Relaxed structures from a DFT study of an adlayer of atomic H on Si-terminated HfSi(210) (axes b < c < a)

They can include metastable forms and reference structures, such as a clean host or a free molecule. Learned potentials proposed many of the starting structures, and made any amorphous part.

A slab (H25Hf24Si24), relaxed in rev-vdW-DF2 with the first 20 atoms held:
73
Lattice="11.48 0 0 -4.7718 9.3161 0 0 0 22.5" pbc="T T F"
Si 0.788 1.233 6
Si 4.815 4.577 6
Si -1.598 5.891 6
Si 2.429 9.235 6
Hf 9.566 1.217 6.156
Hf 3.223 2.393 6.156
Hf 7.18 5.875 6.156
Hf 0.837 7.051 6.156
Hf 6.514 2.595 6.669
Hf 0.172 3.771 6.669
Hf 4.129 7.253 6.669
Hf -2.214 8.428 6.669
Si 4.923 0.411 6.825
Si 8.95 3.754 6.825
Si 2.537 5.069 6.825
Si 6.564 8.412 6.825
Si 2.329 3.303 8.543
Si 7.395 4.618 8.543
Si -0.057 7.961 8.543
Si 5.009 9.276 8.543
Hf 4.702 4.624 8.737
Hf -1.642 5.752 8.733
Hf 2.318 9.255 8.738
Hf 0.771 1.103 8.783
Hf 4.058 1.333 9.3
Hf 9.188 2.479 9.265
Si 0.121 3.787 9.306
Hf 1.664 6.002 9.261
Hf 6.815 7.137 9.259
Si 4.129 7.222 9.342
Si 6.506 2.492 9.355
Si -2.245 8.441 9.383
H -2.159 4.363 10.176
H 3.285 5.073 10.21
H -4.444 9.018 10.241
Si 4.986 3.203 11.034
H 4.756 0.587 11.052
Si -0.192 2.199 11.113
Si -2.597 6.781 11.094
Si 2.654 7.939 11.13
Hf -0.116 7.923 11.247
Hf 5.15 9.155 11.235
Hf 2.223 3.433 11.309
Hf 7.4 4.455 11.256
Hf -0.763 4.841 11.583
Hf 4.53 5.878 11.687
Hf 1.72 0.205 11.836
Hf 6.608 1.148 11.871
Si 9.165 2.455 12.159
Si 1.816 6 12.249
Si 6.989 7.353 12.37
H -0.172 0.496 12.528
H 8.536 0.685 12.517
H 3.629 4.161 12.505
H -1.428 8.586 12.451
H 7.352 2.893 12.626
H 8.944 4.639 12.564
H 6.051 4.956 12.618
H 4.95 7.704 12.592
H 1.493 2.153 12.697
H 0.904 4.247 12.654
H -0.532 6.505 12.652
H 0.913 8.899 12.661
H 4.922 1.698 13.228
Si 3.372 2.004 13.286
H -3.407 8.533 13.389
H 4.084 6.025 13.482
H 2.736 0.61 13.598
H 9.523 2.484 13.61
H 6.947 1.092 13.696
H 1.627 6.325 13.687
H 6.859 6.76 13.728
H 3.16 2.618 14.636
